Relaxed crystal structures

SrAu3Si (P4/nmm), relaxed in r2SCAN:
{"group": "P4/nmm", "origin": 2, "cell": {"a": 6.35, "c": 5.315}, "sites": [["Sr", "2a", 0.75, 0.25, 0], ["Au", "2c", 0.25, 0.25, 0.1577], ["Au", "4e", 0, 0, 0.5], ["Si", "2c", 0.25, 0.25, 0.7097]]}

SrPd3Si (P4/nmm), relaxed in r2SCAN:
{"group": "P4/nmm", "origin": 2, "cell": {"a": 5.983, "c": 5.283}, "sites": [["Sr", "2a", 0.75, 0.25, 0], ["Pd", "2c", 0.25, 0.25, 0.1578], ["Pd", "4e", 0, 0, 0.5], ["Si", "2c", 0.25, 0.25, 0.7213]]}

CaRhZn3 (P4/nmm), relaxed in r2SCAN:
{"group": "P4/nmm", "origin": 2, "cell": {"a": 6.082, "c": 5.142}, "sites": [["Ca", "2a", 0.75, 0.25, 0], ["Rh", "2c", 0.25, 0.25, 0.2732], ["Zn", "2c", 0.25, 0.25, 0.7988], ["Zn", "4e", 0, 0, 0.5]]}

SrAg3Si (P4/nmm), relaxed in r2SCAN:
{"group": "P4/nmm", "origin": 2, "cell": {"a": 6.236, "c": 5.583}, "sites": [["Sr", "2a", 0.75, 0.25, 0], ["Ag", "2c", 0.25, 0.25, 0.1846], ["Ag", "4e", 0, 0, 0.5], ["Si", "2c", 0.25, 0.25, 0.7347]]}

SrAg3Si (P4/nmm), relaxed in PBEsol:
{"group": "P4/nmm", "origin": 2, "cell": {"a": 6.234, "c": 5.423}, "sites": [["Sr", "2a", 0.75, 0.25, 0], ["Ag", "2c", 0.25, 0.25, 0.1843], ["Ag", "4e", 0, 0, 0.5], ["Si", "2c", 0.25, 0.25, 0.7299]]}
